Relaxed surfaces of USbAs (P4/nmm)

Miller indices refer to the conventional cell with roughly a = 4.2 Å, c = 8.5 Å. A slab's termination, or an adsorbate's site, needn't be the most stable one. Unless it was free, the lattice is the bulk crystal's, which may come from another functional.

A (001) slab (8 As, 8 Sb and 8 U atoms), relaxed in r2SCAN+rVV10 with the first 8 atoms held:
24
Lattice="4.1095 0 0 0 8.3546 0 0 0 29.9659" pbc="T T F"
As 1.027 1.04 13.225
As 1.027 5.217 13.225
U 3.082 3.122 13.712
U 3.082 7.299 13.712
Sb 3.082 1.028 16.334
Sb 1.027 3.139 16.253
Sb 3.082 5.205 16.334
Sb 1.027 7.317 16.253
Sb 1.027 3.18 7.199
Sb 1.027 7.357 7.199
Sb 3.082 1.082 7.926
Sb 3.082 5.26 7.926
U 1.027 1.046 10.362
U 1.027 5.223 10.362
As 3.082 3.132 10.807
As 3.082 7.309 10.807
U 1.027 1.05 18.897
U 1.027 5.227 18.897
As 3.082 3.131 19.318
As 3.082 7.308 19.319
As 1.027 1.01 22.079
U 3.082 3.094 22.066
As 1.027 5.187 22.079
U 3.082 7.272 22.066

A (001) slab (8 As, 8 Sb and 8 U atoms, net moment 0.2 μB), relaxed in r2SCAN+rVV10:
24
Lattice="4.1095 0 0 0 8.3546 0 0 0 32.5875" pbc="T T F"
Sb 3.082 5.044 7.611
Sb 1.027 3.124 7.851
U 1.027 5.235 10.35
U 1.027 1.138 10.507
As 3.082 7.374 10.602
As 3.082 3.142 10.803
As 1.027 5.224 13.206
As 1.027 1.029 13.286
U 3.082 3.136 13.711
U 3.082 7.294 13.683
Sb 1.027 7.308 16.247
Sb 3.082 1.026 16.324
Sb 1.027 3.142 16.264
Sb 3.082 5.214 16.341
U 1.027 1.032 18.876
U 1.027 5.228 18.904
As 3.082 3.138 19.301
As 3.082 7.298 19.381
As 1.027 1.025 21.785
As 1.027 5.148 21.986
U 3.082 3.03 22.08
U 3.082 7.287 22.238
Sb 3.082 1.043 24.737
Sb 1.027 7.478 24.977

A (111) slab (16 As, 16 Sb and 16 U atoms), relaxed in r2SCAN+rVV10:
48
Lattice="9.4804 0 0 -3.5582 11.1664 0 0 0 24.8188" pbc="T T F"
As 1.392 0.413 7.937
As -0.387 5.997 7.937
U 0.088 3.082 8.002
Sb 6.381 3.554 8.035
U -1.692 8.666 8.002
Sb 4.602 9.137 8.035
Sb 7.239 0.701 8.097
Sb 5.46 6.284 8.097
As 2.682 3.881 8.679
As 0.903 9.464 8.679
U 3.986 1.206 8.901
U 2.206 6.789 8.901
U -1.725 5.485 10.501
U -3.505 11.068 10.501
As -0.381 2.838 10.729
As -2.16 8.421 10.729
Sb 6.388 0.439 10.947
Sb 4.609 6.023 10.947
Sb 5.456 3.203 10.968
Sb 3.677 8.786 10.968
As 2.706 0.747 11.456
As 0.927 6.33 11.456
U 2.285 3.684 11.567
U 0.506 9.267 11.567
U 7.764 2.349 13.252
U 5.985 7.932 13.252
As 7.343 5.287 13.363
As 5.564 10.87 13.363
Sb 5.441 0.011 13.872
Sb 4.593 2.83 13.851
Sb 3.662 5.594 13.872
Sb 2.814 8.414 13.851
As 0.951 3.195 14.09
As -0.829 8.778 14.09
U 2.295 0.549 14.317
U 0.516 6.132 14.317
U 6.064 4.828 15.917
U 4.285 10.411 15.917
As 7.368 2.152 16.14
As 5.588 7.735 16.14
Sb 2.811 5.332 16.722
Sb 1.032 10.915 16.722
Sb 3.669 2.479 16.783
U 0.482 2.951 16.817
Sb 1.89 8.062 16.783
U -1.297 8.534 16.817
As 0.957 0.037 16.882
As -0.823 5.62 16.882

A (110) slab (16 As, 16 Sb and 16 U atoms, net moment 0.8 μB), relaxed in r2SCAN+rVV10:
48
Lattice="8.5434 0 0 0.0049 11.7197 0 0 0 27.154" pbc="T T F"
Sb 0.014 1.312 7.734
Sb 0.046 10.211 7.732
As 3.067 2.865 9.24
As 5.523 5.765 9.188
As 3.087 8.687 9.249
As 5.408 11.613 9.296
U 5.892 2.75 9.356
U 2.726 5.774 9.407
U 5.913 8.707 9.355
U 2.551 11.628 9.355
Sb 0.026 7.222 10.31
Sb 8.516 4.287 10.36
Sb 0.018 1.367 10.64
Sb 8.521 10.128 10.654
U 2.564 2.757 12.131
U 5.999 5.703 12.096
U 2.55 8.634 12.134
U 5.98 11.559 12.144
As 5.475 2.749 12.163
As 3.081 5.693 12.158
As 5.482 8.633 12.16
As 3.045 11.556 12.183
Sb 0.035 4.219 13.436
Sb 8.522 7.129 13.455
Sb 8.501 1.257 13.718
Sb 0.019 10.066 13.699
As 3.061 2.728 14.991
U 5.972 2.719 15.023
U 2.561 5.637 15.01
As 5.496 5.64 14.971
As 3.059 8.563 14.994
U 5.991 8.562 15.02
As 5.46 11.503 14.996
U 2.542 11.493 15.058
Sb 8.518 4.109 16.514
Sb 0.02 7.068 16.5
Sb 0.02 1.189 16.794
Sb 8.515 9.974 16.844
U 5.815 11.422 17.747
U 2.644 2.726 17.798
U 5.99 5.568 17.799
U 2.628 8.489 17.799
As 5.469 2.611 17.914
As 3.133 5.583 17.858
As 5.454 8.508 17.905
As 3.018 11.431 17.966
Sb 8.522 4.164 19.42
Sb 8.495 6.984 19.422

A (101) slab (12 As, 12 Sb and 12 U atoms), relaxed in r2SCAN+rVV10:
36
Lattice="8.3546 0 0 -0.005 9.4804 0 0 0 25.721" pbc="T T F"
As 3.151 1.415 7.917
As 7.329 1.415 7.917
Sb 3.126 7.006 7.902
Sb 7.303 7.006 7.902
U 3.118 3.853 9.204
U 7.295 3.853 9.204
U 1.057 0.124 9.302
U 5.235 0.124 9.302
Sb 1.04 6.397 9.78
Sb 5.217 6.397 9.78
As 1.032 2.649 10.738
As 5.209 2.649 10.738
As 3.13 9.132 11.343
As 7.307 9.132 11.343
Sb 3.125 5.441 11.945
Sb 7.303 5.441 11.945
U 3.12 2.225 12.778
U 7.297 2.225 12.778
U 1.048 7.829 12.943
U 5.225 7.829 12.943
Sb 1.042 4.613 13.776
Sb 5.219 4.613 13.776
As 1.038 0.922 14.378
As 5.215 0.922 14.378
As 3.135 7.405 14.983
As 7.312 7.405 14.983
Sb 3.127 3.657 15.941
Sb 7.305 3.657 15.941
U 3.115 0.45 16.419
U 7.292 0.45 16.419
U 1.049 6.201 16.517
U 5.227 6.201 16.517
Sb 1.041 3.048 17.819
Sb 5.219 3.048 17.819
As 1.016 8.639 17.804
As 5.193 8.639 17.804
